Relaxed surfaces of Nb5Sc2Ga3Al20 (Cmmm)

Miller indices refer to the conventional cell with roughly a = 3.9 Å, b = 64.5 Å, c = 3.9 Å. A slab's termination, or an adsorbate's site, needn't be the most stable one. Unless it was free, the lattice is the bulk crystal's, which may come from another functional.

A (010) slab (20 Al, 3 Ga, 5 Nb and 2 Sc atoms), relaxed in RPBE:
30
Lattice="3.9198 0 0 0 3.9221 0 0 0 45.5498" pbc="T T F"
Al 0 0 7.447
Al 1.96 1.961 7.447
Sc 1.96 0 9.604
Al 0 1.961 9.623
Al 0 0 11.884
Al 1.96 1.961 11.884
Al 1.96 0 13.994
Nb 0 1.961 14.061
Al 0 0 16.212
Al 1.96 1.961 16.212
Nb 1.96 0 18.41
Ga 0 1.961 18.389
Al 0 0 20.59
Al 1.96 1.961 20.59
Ga 1.96 0 22.775
Nb 0 1.961 22.775
Al 0 0 24.96
Al 1.96 1.961 24.96
Nb 1.96 0 27.14
Ga 0 1.961 27.161
Al 0 0 29.338
Al 1.96 1.961 29.338
Nb 0 1.961 31.489
Al 1.96 0 31.556
Al 0 0 33.666
Al 1.96 1.961 33.666
Sc 1.96 0 35.945
Al 0 1.961 35.927
Al 0 0 38.103
Al 1.96 1.961 38.103

A (010) slab with H added as an adsorbate (80 Al, 12 Ga, 1 H, 20 Nb and 8 Sc atoms), relaxed in RPBE with the first 64 atoms held:
121
Lattice="0 7.8442 0 -7.8397 -3.9221 0 0 0 45.5498" pbc="T T F"
Al -5.88 -1.961 6.197
Al -3.92 0 6.197
Al 0 0 6.197
Al -5.88 1.961 6.197
Al -1.96 1.961 6.197
Al -3.92 3.922 6.197
Al 0 3.922 6.197
Al -1.96 5.883 6.197
Al -3.92 -1.961 8.373
Sc -5.88 0 8.354
Sc -1.96 0 8.354
Al -3.92 1.961 8.373
Al 0 1.961 8.373
Sc -5.88 3.922 8.354
Sc -1.96 3.922 8.354
Al 0 5.883 8.373
Al -5.88 -1.961 10.634
Al -3.92 0 10.634
Al 0 0 10.634
Al -5.88 1.961 10.634
Al -1.96 1.961 10.634
Al -3.92 3.922 10.634
Al 0 3.922 10.634
Al -1.96 5.883 10.634
Al -5.88 0 12.744
Al -1.96 0 12.744
Al -5.88 3.922 12.744
Al -1.96 3.922 12.744
Nb -3.92 -1.961 12.811
Nb -3.92 1.961 12.811
Nb 0 1.961 12.811
Nb 0 5.883 12.811
Al -5.88 -1.961 14.962
Al -3.92 0 14.962
Al 0 0 14.962
Al -5.88 1.961 14.962
Al -1.96 1.961 14.962
Al -3.92 3.922 14.962
Al 0 3.922 14.962
Al -1.96 5.883 14.962
Ga -3.92 -1.961 17.139
Ga -3.92 1.961 17.139
Ga 0 1.961 17.139
Ga 0 5.883 17.139
Nb -5.88 0 17.16
Nb -1.96 0 17.16
Nb -5.88 3.922 17.16
Nb -1.96 3.922 17.16
Al -5.88 -1.961 19.34
Al -3.92 0 19.34
Al 0 0 19.34
Al -5.88 1.961 19.34
Al -1.96 1.961 19.34
Al -3.92 3.922 19.34
Al 0 3.922 19.34
Al -1.96 5.883 19.34
Nb -3.92 -1.961 21.525
Ga -5.88 0 21.525
Ga -1.96 0 21.525
Nb -3.92 1.961 21.525
Nb 0 1.961 21.525
Ga -5.88 3.922 21.525
Ga -1.96 3.922 21.525
Nb 0 5.883 21.525
Al -5.88 -1.961 23.709
Al -3.92 0 23.71
Al 0 0 23.71
Al -5.88 1.961 23.71
Al -1.96 1.961 23.709
Al -3.92 3.922 23.71
Al 0 3.922 23.71
Al -1.96 5.883 23.709
Ga -3.92 -1.961 25.909
Nb -5.88 0 25.889
Nb -1.96 0.001 25.889
Ga -3.921 1.961 25.909
Ga -0.001 1.962 25.909
Nb -5.88 3.923 25.889
Nb -1.96 3.922 25.89
Ga 0 5.884 25.909
Al -5.881 -1.96 28.088
Al -3.921 -0.001 28.087
Al 0 0 28.086
Al -5.88 1.961 28.086
Al -1.959 1.961 28.087
Al -3.92 3.923 28.087
Al -0.001 3.923 28.087
Al -1.961 5.884 28.087
Nb -3.919 -1.957 30.237
Nb -3.922 1.956 30.233
Nb -0.001 1.963 30.242
Nb -0.001 5.885 30.23
Al -5.883 0 30.3
Al -1.958 0.003 30.302
Al -5.88 3.923 30.297
Al -1.962 3.921 30.302
Al -7.838 -3.915 32.42
Al -5.881 -1.957 32.421
Al -3.917 0.005 32.415
Al -5.885 1.957 32.407
Al -1.961 1.958 32.416
Al -3.923 3.911 32.408
Al 0 3.918 32.416
Al -1.954 5.884 32.413
Al -7.822 1.936 34.626
Al -3.902 5.879 34.638
Sc -5.883 -0.028 34.726
Sc -1.931 -0.006 34.723
Al -3.911 1.941 34.662
Sc -5.868 3.914 34.661
Sc -1.965 3.926 34.675
Al -7.831 -1.973 34.784
Al -5.829 1.954 36.816
Al -2.036 1.975 36.812
Al -3.927 3.928 36.812
Al -0.012 4 36.822
Al -5.857 -2.012 36.892
Al -3.91 -0.024 36.864
Al -7.785 3.858 36.894
Al -1.971 5.879 36.865
H -7.016 -2.811 38.034

A (010) slab with H added as an adsorbate (80 Al, 12 Ga, 1 H, 20 Nb and 8 Sc atoms), relaxed in RPBE with the first 64 atoms held:
121
Lattice="0 7.8442 0 -7.8397 -3.9221 0 0 0 45.5498" pbc="T T F"
Al -5.88 -1.961 6.197
Al -3.92 0 6.197
Al 0 0 6.197
Al -5.88 1.961 6.197
Al -1.96 1.961 6.197
Al -3.92 3.922 6.197
Al 0 3.922 6.197
Al -1.96 5.883 6.197
Al -3.92 -1.961 8.373
Sc -5.88 0 8.354
Sc -1.96 0 8.354
Al -3.92 1.961 8.373
Al 0 1.961 8.373
Sc -5.88 3.922 8.354
Sc -1.96 3.922 8.354
Al 0 5.883 8.373
Al -5.88 -1.961 10.634
Al -3.92 0 10.634
Al 0 0 10.634
Al -5.88 1.961 10.634
Al -1.96 1.961 10.634
Al -3.92 3.922 10.634
Al 0 3.922 10.634
Al -1.96 5.883 10.634
Al -5.88 0 12.744
Al -1.96 0 12.744
Al -5.88 3.922 12.744
Al -1.96 3.922 12.744
Nb -3.92 -1.961 12.811
Nb -3.92 1.961 12.811
Nb 0 1.961 12.811
Nb 0 5.883 12.811
Al -5.88 -1.961 14.962
Al -3.92 0 14.962
Al 0 0 14.962
Al -5.88 1.961 14.962
Al -1.96 1.961 14.962
Al -3.92 3.922 14.962
Al 0 3.922 14.962
Al -1.96 5.883 14.962
Ga -3.92 -1.961 17.139
Ga -3.92 1.961 17.139
Ga 0 1.961 17.139
Ga 0 5.883 17.139
Nb -5.88 0 17.16
Nb -1.96 0 17.16
Nb -5.88 3.922 17.16
Nb -1.96 3.922 17.16
Al -5.88 -1.961 19.34
Al -3.92 0 19.34
Al 0 0 19.34
Al -5.88 1.961 19.34
Al -1.96 1.961 19.34
Al -3.92 3.922 19.34
Al 0 3.922 19.34
Al -1.96 5.883 19.34
Nb -3.92 -1.961 21.525
Ga -5.88 0 21.525
Ga -1.96 0 21.525
Nb -3.92 1.961 21.525
Nb 0 1.961 21.525
Ga -5.88 3.922 21.525
Ga -1.96 3.922 21.525
Nb 0 5.883 21.525
Al -5.88 -1.961 23.711
Al -3.92 0 23.712
Al 0 0 23.711
Al -5.88 1.961 23.711
Al -1.96 1.961 23.711
Al -3.92 3.922 23.712
Al 0 3.922 23.711
Al -1.96 5.883 23.711
Ga -3.92 -1.961 25.914
Nb -5.881 0 25.889
Nb -1.96 0 25.888
Ga -3.92 1.961 25.914
Ga 0 1.961 25.915
Nb -5.88 3.922 25.888
Nb -1.959 3.922 25.889
Ga 0 5.884 25.914
Al -5.88 -1.961 28.092
Al -3.921 0 28.09
Al 0 0 28.09
Al -5.88 1.962 28.092
Al -1.96 1.961 28.092
Al -3.919 3.922 28.09
Al 0 3.922 28.091
Al -1.96 5.884 28.092
Nb -3.92 -1.96 30.234
Nb -3.92 1.962 30.234
Nb 0 1.961 30.241
Nb 0 5.884 30.239
Al -5.881 0 30.312
Al -1.959 0.001 30.312
Al -5.881 3.923 30.312
Al -1.959 3.923 30.312
Al -5.88 -1.961 32.42
Al -3.915 0 32.418
Al 0 0.001 32.442
Al -5.88 1.962 32.419
Al -1.959 1.961 32.42
Al -3.925 3.923 32.418
Al 0 3.923 32.432
Al -1.959 5.884 32.419
Al -3.92 -1.961 34.672
Sc -5.861 0 34.665
Sc -1.925 0 34.73
Al -3.92 1.962 34.672
Sc -5.915 3.923 34.73
Sc -1.979 3.922 34.665
Al 0 1.995 34.803
Al 0 5.846 34.772
Al -5.832 -1.904 36.832
Al -3.865 0.002 36.833
Al -5.839 1.905 36.825
Al -2.007 2.018 36.832
Al -3.975 3.925 36.833
Al -2.001 5.827 36.825
Al 0 3.925 36.909
Al 0 7.831 37.039
H 0 0.033 38.655

A (010) slab with H added as an adsorbate (80 Al, 12 Ga, 1 H, 20 Nb and 8 Sc atoms), relaxed in RPBE with the first 64 atoms held:
121
Lattice="0 7.8442 0 -7.8397 -3.9221 0 0 0 45.5498" pbc="T T F"
Al -5.88 -1.961 6.197
Al -3.92 0 6.197
Al 0 0 6.197
Al -5.88 1.961 6.197
Al -1.96 1.961 6.197
Al -3.92 3.922 6.197
Al 0 3.922 6.197
Al -1.96 5.883 6.197
Al -3.92 -1.961 8.373
Sc -5.88 0 8.354
Sc -1.96 0 8.354
Al -3.92 1.961 8.373
Al 0 1.961 8.373
Sc -5.88 3.922 8.354
Sc -1.96 3.922 8.354
Al 0 5.883 8.373
Al -5.88 -1.961 10.634
Al -3.92 0 10.634
Al 0 0 10.634
Al -5.88 1.961 10.634
Al -1.96 1.961 10.634
Al -3.92 3.922 10.634
Al 0 3.922 10.634
Al -1.96 5.883 10.634
Al -5.88 0 12.744
Al -1.96 0 12.744
Al -5.88 3.922 12.744
Al -1.96 3.922 12.744
Nb -3.92 -1.961 12.811
Nb -3.92 1.961 12.811
Nb 0 1.961 12.811
Nb 0 5.883 12.811
Al -5.88 -1.961 14.962
Al -3.92 0 14.962
Al 0 0 14.962
Al -5.88 1.961 14.962
Al -1.96 1.961 14.962
Al -3.92 3.922 14.962
Al 0 3.922 14.962
Al -1.96 5.883 14.962
Ga -3.92 -1.961 17.139
Ga -3.92 1.961 17.139
Ga 0 1.961 17.139
Ga 0 5.883 17.139
Nb -5.88 0 17.16
Nb -1.96 0 17.16
Nb -5.88 3.922 17.16
Nb -1.96 3.922 17.16
Al -5.88 -1.961 19.34
Al -3.92 0 19.34
Al 0 0 19.34
Al -5.88 1.961 19.34
Al -1.96 1.961 19.34
Al -3.92 3.922 19.34
Al 0 3.922 19.34
Al -1.96 5.883 19.34
Nb -3.92 -1.961 21.525
Ga -5.88 0 21.525
Ga -1.96 0 21.525
Nb -3.92 1.961 21.525
Nb 0 1.961 21.525
Ga -5.88 3.922 21.525
Ga -1.96 3.922 21.525
Nb 0 5.883 21.525
Al -5.88 -1.961 23.71
Al -3.92 0 23.71
Al 0 0 23.71
Al -5.88 1.961 23.71
Al -1.96 1.961 23.71
Al -3.92 3.922 23.71
Al 0 3.922 23.71
Al -1.96 5.884 23.71
Ga -3.919 -1.961 25.908
Nb -5.88 0 25.89
Nb -1.96 0.001 25.89
Ga -3.921 1.962 25.908
Ga 0 1.961 25.907
Nb -5.879 3.923 25.89
Nb -1.96 3.922 25.89
Ga 0 5.884 25.91
Al -5.88 -1.961 28.086
Al -3.92 0 28.087
Al 0 0 28.086
Al -5.88 1.962 28.087
Al -1.959 1.961 28.086
Al -3.92 3.922 28.087
Al 0 3.924 28.087
Al -1.96 5.884 28.087
Nb -3.922 1.96 30.238
Nb 0 1.964 30.237
Nb -3.918 5.882 30.238
Nb 0 5.885 30.231
Al -5.879 0.001 30.296
Al -1.959 0.002 30.296
Al -5.88 3.924 30.296
Al -1.961 3.923 30.296
Al -5.877 -1.958 32.413
Al -3.917 -0.002 32.414
Al 0 0.009 32.406
Al -5.884 1.959 32.409
Al -1.963 1.964 32.413
Al -3.923 3.92 32.414
Al 0 3.916 32.408
Al -1.956 5.882 32.409
Al 0 1.943 34.646
Al 0 5.88 34.583
Sc -5.886 -0.002 34.715
Sc -1.961 -0.001 34.68
Al -3.924 1.96 34.651
Sc -5.879 3.921 34.68
Sc -1.953 3.92 34.715
Al -3.916 5.882 34.651
Al -5.88 -1.977 36.801
Al -1.96 1.945 36.801
Al 0 4.09 36.797
Al 0 7.741 36.814
Al -3.914 0.014 36.856
Al -5.813 1.984 36.857
Al -3.925 3.937 36.856
Al -2.027 5.906 36.857
H 0 1.404 37.781

A (010) slab with N added as an adsorbate (80 Al, 12 Ga, 1 N, 20 Nb and 8 Sc atoms), relaxed in RPBE with the first 64 atoms held:
121
Lattice="0 7.8442 0 -7.8397 -3.9221 0 0 0 45.5498" pbc="T T F"
Al -5.88 -1.961 6.197
Al -3.92 0 6.197
Al 0 0 6.197
Al -5.88 1.961 6.197
Al -1.96 1.961 6.197
Al -3.92 3.922 6.197
Al 0 3.922 6.197
Al -1.96 5.883 6.197
Al -3.92 -1.961 8.373
Sc -5.88 0 8.354
Sc -1.96 0 8.354
Al -3.92 1.961 8.373
Al 0 1.961 8.373
Sc -5.88 3.922 8.354
Sc -1.96 3.922 8.354
Al 0 5.883 8.373
Al -5.88 -1.961 10.634
Al -3.92 0 10.634
Al 0 0 10.634
Al -5.88 1.961 10.634
Al -1.96 1.961 10.634
Al -3.92 3.922 10.634
Al 0 3.922 10.634
Al -1.96 5.883 10.634
Al -5.88 0 12.744
Al -1.96 0 12.744
Al -5.88 3.922 12.744
Al -1.96 3.922 12.744
Nb -3.92 -1.961 12.811
Nb -3.92 1.961 12.811
Nb 0 1.961 12.811
Nb 0 5.883 12.811
Al -5.88 -1.961 14.962
Al -3.92 0 14.962
Al 0 0 14.962
Al -5.88 1.961 14.962
Al -1.96 1.961 14.962
Al -3.92 3.922 14.962
Al 0 3.922 14.962
Al -1.96 5.883 14.962
Ga -3.92 -1.961 17.139
Ga -3.92 1.961 17.139
Ga 0 1.961 17.139
Ga 0 5.883 17.139
Nb -5.88 0 17.16
Nb -1.96 0 17.16
Nb -5.88 3.922 17.16
Nb -1.96 3.922 17.16
Al -5.88 -1.961 19.34
Al -3.92 0 19.34
Al 0 0 19.34
Al -5.88 1.961 19.34
Al -1.96 1.961 19.34
Al -3.92 3.922 19.34
Al 0 3.922 19.34
Al -1.96 5.883 19.34
Nb -3.92 -1.961 21.525
Ga -5.88 0 21.525
Ga -1.96 0 21.525
Nb -3.92 1.961 21.525
Nb 0 1.961 21.525
Ga -5.88 3.922 21.525
Ga -1.96 3.922 21.525
Nb 0 5.883 21.525
Al -5.88 -1.961 23.709
Al -3.92 0 23.709
Al 0 0 23.709
Al -5.88 1.961 23.709
Al -1.96 1.961 23.709
Al -3.92 3.922 23.71
Al 0 3.922 23.71
Al -1.96 5.883 23.709
Ga -3.92 -1.961 25.908
Nb -5.88 0 25.889
Nb -1.96 0 25.891
Ga -3.92 1.961 25.908
Ga 0 1.961 25.908
Nb -5.88 3.922 25.889
Nb -1.96 3.922 25.889
Ga 0 5.883 25.908
Al -5.88 -1.961 28.088
Al -3.92 0 28.089
Al 0 0 28.089
Al -5.88 1.961 28.088
Al -1.96 1.962 28.088
Al -3.919 3.922 28.087
Al -0.001 3.922 28.087
Al -1.96 5.882 28.088
Nb -3.919 1.967 30.235
Nb 0 1.967 30.235
Nb -3.919 5.877 30.235
Nb 0 5.877 30.235
Al -5.876 0 30.311
Al -1.96 0 30.3
Al -5.884 3.922 30.311
Al -1.96 3.922 30.303
Al -5.88 -1.961 32.428
Al -7.836 0 32.426
Al -3.92 0 32.411
Al 0 0 32.411
Al -5.88 1.961 32.428
Al -1.96 1.965 32.413
Al -3.924 3.922 32.426
Al -1.96 5.879 32.413
Al -7.823 -1.932 34.708
Sc -5.827 0 34.694
Sc -1.96 0 34.686
Al -7.823 1.932 34.708
Al -3.937 1.991 34.708
Sc -5.932 3.922 34.694
Al -3.937 5.854 34.708
Sc -1.96 3.922 34.762
Al -5.88 -1.961 36.91
Al -7.773 0 36.909
Al -3.934 0 36.892
Al -5.88 1.961 36.91
Al -1.96 1.983 36.888
Al -7.826 3.922 36.892
Al -3.986 3.922 36.909
Al -1.96 5.861 36.888
N -1.96 0 37.169

A (010) slab with N added as an adsorbate (80 Al, 12 Ga, 1 N, 20 Nb and 8 Sc atoms), relaxed in RPBE with the first 64 atoms held:
121
Lattice="0 7.8442 0 -7.8397 -3.9221 0 0 0 45.5498" pbc="T T F"
Al -5.88 -1.961 6.197
Al -3.92 0 6.197
Al 0 0 6.197
Al -5.88 1.961 6.197
Al -1.96 1.961 6.197
Al -3.92 3.922 6.197
Al 0 3.922 6.197
Al -1.96 5.883 6.197
Al -3.92 -1.961 8.373
Sc -5.88 0 8.354
Sc -1.96 0 8.354
Al -3.92 1.961 8.373
Al 0 1.961 8.373
Sc -5.88 3.922 8.354
Sc -1.96 3.922 8.354
Al 0 5.883 8.373
Al -5.88 -1.961 10.634
Al -3.92 0 10.634
Al 0 0 10.634
Al -5.88 1.961 10.634
Al -1.96 1.961 10.634
Al -3.92 3.922 10.634
Al 0 3.922 10.634
Al -1.96 5.883 10.634
Al -5.88 0 12.744
Al -1.96 0 12.744
Al -5.88 3.922 12.744
Al -1.96 3.922 12.744
Nb -3.92 -1.961 12.811
Nb -3.92 1.961 12.811
Nb 0 1.961 12.811
Nb 0 5.883 12.811
Al -5.88 -1.961 14.962
Al -3.92 0 14.962
Al 0 0 14.962
Al -5.88 1.961 14.962
Al -1.96 1.961 14.962
Al -3.92 3.922 14.962
Al 0 3.922 14.962
Al -1.96 5.883 14.962
Ga -3.92 -1.961 17.139
Ga -3.92 1.961 17.139
Ga 0 1.961 17.139
Ga 0 5.883 17.139
Nb -5.88 0 17.16
Nb -1.96 0 17.16
Nb -5.88 3.922 17.16
Nb -1.96 3.922 17.16
Al -5.88 -1.961 19.34
Al -3.92 0 19.34
Al 0 0 19.34
Al -5.88 1.961 19.34
Al -1.96 1.961 19.34
Al -3.92 3.922 19.34
Al 0 3.922 19.34
Al -1.96 5.883 19.34
Nb -3.92 -1.961 21.525
Ga -5.88 0 21.525
Ga -1.96 0 21.525
Nb -3.92 1.961 21.525
Nb 0 1.961 21.525
Ga -5.88 3.922 21.525
Ga -1.96 3.922 21.525
Nb 0 5.883 21.525
Al -5.879 -1.961 23.711
Al -3.92 0 23.712
Al 0 0 23.711
Al -5.88 1.961 23.711
Al -1.96 1.961 23.711
Al -3.92 3.922 23.712
Al 0 3.922 23.711
Al -1.96 5.883 23.711
Ga -3.92 -1.961 25.91
Nb -5.881 0.001 25.891
Nb -1.959 -0.001 25.891
Ga -3.919 1.961 25.91
Ga 0 1.961 25.906
Nb -5.881 3.922 25.891
Nb -1.959 3.923 25.891
Ga 0 5.883 25.91
Al -5.88 -1.961 28.091
Al -3.92 0 28.092
Al -5.881 1.961 28.093
Al -1.959 1.961 28.091
Al -3.92 3.922 28.092
Al 0 3.924 28.09
Al -1.959 5.883 28.093
Al 0 7.843 28.09
Nb -3.924 -1.961 30.236
Nb -3.916 1.961 30.236
Nb 0 1.961 30.241
Nb 0 5.883 30.239
Al -5.879 0 30.31
Al -1.961 0 30.31
Al -5.879 3.922 30.31
Al -1.961 3.922 30.31
Al -5.875 -1.961 32.424
Al -3.92 0 32.424
Al -5.862 1.961 32.419
Al -1.965 1.961 32.424
Al -3.92 3.922 32.424
Al 0 3.928 32.424
Al -1.978 5.883 32.419
Al 0 7.838 32.424
Al 0 5.883 34.6
Al -3.924 -1.961 34.687
Sc -5.87 0.017 34.712
Sc -1.97 -0.017 34.712
Al -3.915 1.961 34.687
Al 0 1.961 34.708
Sc -5.87 3.905 34.712
Sc -1.97 3.939 34.712
Al -5.942 -1.961 36.907
Al -3.92 0 36.902
Al 0 0.082 36.91
Al -5.946 1.961 36.903
Al -1.898 1.961 36.907
Al 0 3.84 36.91
Al -3.92 3.922 36.902
Al -1.894 5.883 36.903
N 0 1.961 37.633
